Relaxed structures: amorphous Sn71Ga15W14 oxide

A learned potential made each cell by melting and quenching, and DFT then relaxed it at 0 K.

A cell of the glass, with its volume free (Ga4O67Sn23W5), relaxed in r2SCAN+rVV10:
99
Lattice="10.9792 0 0 0 10.9792 0 0 0 10.9792" pbc="T T T"
O 1.059 4.545 0.066
O 7.897 1.38 0.292
O 4.112 5.225 0.252
O 2.501 10.566 0.537
O 9.118 9.222 0.62
Sn 10.933 8.533 0.756
Sn 4.797 6.904 1.035
Sn 7.672 8.028 0.972
O 1.949 8.076 0.985
O 2.874 2.588 1.237
O 0.347 2.105 1.349
O 5.892 2.633 1.305
W 1.042 3.816 1.748
Sn 4.363 3.878 1.789
O 6.005 8.405 1.964
W 7.756 1.345 2.099
O 0.527 10 2.248
O 0.007 7.375 2.3
O 2.48 4.709 2.446
O 10.614 4.707 2.45
O 8.144 6.722 2.449
O 9.284 0.513 2.488
O 5.459 5.545 2.481
O 6.665 0.039 2.603
Sn 2.288 9.158 2.741
O 3.719 7.596 2.795
Sn 0.227 0.904 2.998
O 3.966 10.355 2.954
O 8.147 2.806 3.115
Sn 9.894 6.421 3.506
O 0.988 2.807 3.604
Sn 5.598 9.409 3.723
O 4.147 2.784 3.786
O 1.9 0.337 4.033
Sn 6.712 6.211 3.95
Sn 3.794 0.911 4.375
O 6.39 4.11 4.533
O 1.648 7.989 4.45
O 6.989 8.221 4.522
O 8.502 5.506 4.637
Sn 3.323 6.891 4.692
O 5.581 0.133 4.873
O 9.71 7.986 4.911
O 10.615 0.579 4.979
Sn 8.215 3.573 5.045
O 2.762 4.895 5.124
O 0.214 5.789 5.053
Sn 0.923 3.927 5.232
O 5.071 6.072 5.175
O 4.142 8.722 5.172
Sn 4.636 4.005 5.41
O 7.676 1.794 5.781
O 10.058 3.136 5.767
Ga 1.286 0.63 5.994
Sn 0.33 7.62 6.114
O 3.092 0.228 6.231
Ga 8.351 8.585 6.152
O 1.834 2.533 6.379
Sn 9.421 1.074 6.547
O 4.756 2.177 6.487
O 8.114 10.441 6.529
Sn 6.309 0.569 6.687
Ga 3.545 9.474 6.812
O 3.092 6.911 6.908
O 7.738 4.272 6.998
O 7.296 7.407 7.043
O 1.55 9.061 6.962
O 5.442 9.811 7.313
O 4.249 4.435 7.414
O 9.948 8.563 7.385
O 0.098 0.408 7.496
O 0.456 6.285 7.739
Sn 3.229 2.671 7.967
O 8.968 2.198 8.197
Ga 0.19 9.675 8.177
W 3.541 5.979 8.339
W 8.512 3.947 8.564
O 6.442 0.805 8.685
O 2.246 4.532 8.699
O 5.152 6.597 8.734
O 3.466 9.741 8.719
Sn 7.125 7.098 8.938
O 2.168 1.401 9.03
O 10.41 4.172 9.038
O 8.569 5.77 9.055
W 0.59 5.542 9.402
Sn 5.465 9.952 9.37
O 2.374 6.844 9.526
O 4.366 2.675 9.699
O 7.161 3.64 9.704
O 7.131 8.939 9.792
O 0.619 9.324 9.909
Sn 6.176 2.01 10.335
Sn 2.599 8.952 10.305
O 10.769 6.776 10.404
O 4.494 8.424 10.699
O 5.033 0.337 10.803
Sn 3.123 1.264 10.764
O 6.706 6.617 10.953

A cell of the glass, with its volume free (Ga4O67Sn23W5), relaxed in r2SCAN+rVV10:
99
Lattice="10.8064 0 0 0 10.8064 0 0 0 10.8064" pbc="T T T"
O 5.327 8.749 0.044
O 0.71 6.151 0.133
Ga 7.154 8.341 0.134
O 3.333 10.678 0.321
O 2.823 7.785 0.392
O 3.247 2.519 0.493
Sn 9.205 2.773 0.516
O 9.228 4.874 0.653
Sn 1.809 1.265 0.973
O 6.349 4.743 1.166
O 3.449 4.953 1.242
Sn 9.919 9.808 1.207
Sn 4.894 3.291 1.304
O 7.937 9.545 1.346
O 0.128 2.279 1.501
O 0.999 10.333 1.741
O 5.671 1.604 1.843
O 6.912 7.363 1.988
O 10.338 7.991 2.201
O 8.508 2.79 2.461
O 9.531 0.255 2.841
O 2.862 1.032 2.808
O 4.951 9.375 2.794
Sn 6.153 5.759 2.905
O 1.43 6.134 2.863
Ga 3.058 5.222 3.051
O 4.296 6.608 3.221
Sn 7.129 8.959 3.233
Sn 4.878 0.542 3.258
O 4.892 4.052 3.308
O 2.206 8.472 3.386
W 0.534 7.511 3.579
W 9.519 1.894 3.669
Sn 1.625 10.496 3.766
O 6.765 10.779 3.934
O 10.379 3.454 4.328
Sn 4.08 8.279 4.318
O 8.766 8.592 4.287
O 0.549 1.242 4.425
O 7.42 5.494 4.375
O 2.609 4.235 4.553
O 10.522 6.465 4.8
O 6.051 7.984 4.769
O 0.391 9.154 4.784
O 3.437 10.249 4.802
O 5.184 1.603 5.034
O 8.479 1.566 5.09
Sn 1.168 3.013 5.433
Sn 4.464 3.547 5.407
Ga 6.938 0.513 5.716
O 4.916 5.55 5.697
O 2.925 2.156 5.809
Sn 6.784 6.476 5.973
O 3.202 7.6 6.102
Sn 9.469 9.041 6.105
O 6.446 3.339 6.19
Sn 3.73 0.516 6.562
O 7.714 9.808 6.628
O 5.462 10.416 6.607
Sn 10.191 6.003 6.717
O 8.552 7.125 6.713
O 0.881 4.673 6.792
O 9.104 4.131 6.857
O 1.935 10.392 6.957
O 0.145 7.885 7.129
O 0.699 2.089 7.274
O 5.762 7.437 7.438
O 3.851 4.023 7.493
Sn 4.146 6.072 7.509
W 7.595 3.449 7.558
Sn 2.066 8.436 7.563
O 7.602 1.563 7.734
O 9.886 10.499 7.673
O 6.624 5.143 7.809
Ga 6.156 9.197 7.795
O 4.172 1.201 8.35
Sn 0.448 3.637 8.504
O 2.409 6.644 8.454
O 4.099 9.103 8.525
Sn 0.777 0.253 8.561
O 10.105 5.595 8.801
Sn 8.46 0.338 9.15
Sn 3.518 2.782 9.227
O 1.706 9.357 9.347
O 7.261 9.519 9.296
O 7.737 3.755 9.405
O 9.954 2.592 9.459
O 2.047 4.201 9.549
O 4.591 6.074 9.579
O 1.673 1.574 9.701
Sn 6.375 5.171 9.932
O 5.208 3.471 10.059
O 7.691 6.685 10.168
O 10.189 10.75 10.243
W 3.66 9.143 10.343
Sn 2.696 5.926 10.461
W 9.796 6.297 10.481
O 9.667 8.097 10.619
O 7.944 1.346 10.786

A cell of the glass, with its volume free (Ga4O67Sn23W5), relaxed in r2SCAN+rVV10:
99
Lattice="10.7189 0 0 0 10.7189 0 0 0 10.7189" pbc="T T T"
O 5.43 2.28 0.128
Sn 4.443 6.116 0.071
Sn 5.164 9.313 0.077
O 6.776 10.459 0.075
O 9.736 1.094 0.347
O 3.189 4.493 0.37
O 3.238 7.639 0.435
O 1.445 10.256 0.361
O 3.859 0.096 0.764
Sn 1.381 7.071 0.757
O 7.899 3.011 1.137
Sn 6.909 1.289 1.23
Sn 3.762 2.648 1.219
O 0.104 3.642 1.239
O 9.579 9.459 1.252
O 7.887 6.056 1.504
O 10.372 6.31 1.611
O 5.114 6.088 1.918
O 5.417 8.768 2.047
Ga 2.378 10.59 2.031
Sn 6.626 4.737 2.272
O 2.409 1.821 2.398
O 1.892 5.843 2.448
O 1.488 8.398 2.385
W 0.194 4.859 2.566
O 5.427 1.273 2.714
O 4.848 3.649 2.652
O 7.622 0.113 2.842
Sn 9.589 10.517 2.95
O 0.814 0.088 3.077
Ga 5.352 7.253 3.302
Sn 5.574 10.157 3.468
O 7.212 3.356 3.626
O 9.517 4.554 3.642
O 3.461 10.153 3.587
O 9.806 1.719 3.73
Ga 1.053 1.865 3.816
W 1.88 7.543 3.938
O 1.294 3.794 3.988
O 9.64 8.781 4.042
O 6.338 5.846 4.098
O 3.618 7.218 4.076
Sn 5.489 2.589 4.355
O 6.153 8.519 4.499
O 0.608 6.325 4.603
Sn 8.736 2.935 4.92
O 3.675 2.017 5.112
O 1.67 8.869 5.087
O 5.205 0.052 5.421
Sn 3.039 10.68 5.544
O 1.274 1.009 5.563
O 7.154 1.802 5.567
W 9.021 8.426 5.705
O 5.072 4.022 5.83
Sn 0.983 4.715 5.852
O 8.042 6.977 5.961
O 7.924 9.773 5.994
O 10.416 3.189 6.069
Sn 6.414 5.517 6.081
O 8.13 4.402 6.191
O 2.645 6.03 6.352
Sn 5.835 9.114 6.447
O 3.761 8.977 6.55
O 5.343 7.132 6.788
O 10.296 8.445 6.935
O 9.324 1.062 6.96
Sn 3.918 2.711 7.01
O 1.972 3.492 7.227
O 10.534 5.592 7.292
Sn 0.426 1.675 7.357
W 3.356 7.291 7.413
O 3.016 0.917 7.545
Sn 7.44 0.991 7.503
O 5.672 2.029 7.796
Ga 8.746 5.074 7.841
O 1.833 7.978 8.038
O 6.453 10.061 8.039
O 6.766 5.097 8.143
Sn 0.023 7.166 8.535
O 4.058 3.824 8.672
O 8.706 6.957 8.709
O 0.77 0.238 8.818
O 3.849 6.328 8.819
O 0.223 2.985 9.049
O 7.85 2.317 9.118
O 9.153 9.81 9.143
Sn 6.053 3.398 9.223
O 3.98 9.412 9.18
Sn 2.065 3.94 9.423
Sn 2.712 0.193 9.566
O 8.916 4.732 9.72
O 1.158 5.777 9.767
O 2.604 2.127 10.237
O 5.961 7.497 10.219
O 0.224 8.197 10.217
Sn 7.62 6.3 10.29
W 10.284 10.14 10.408
Sn 9.413 2.957 10.451
O 6.092 4.858 10.622
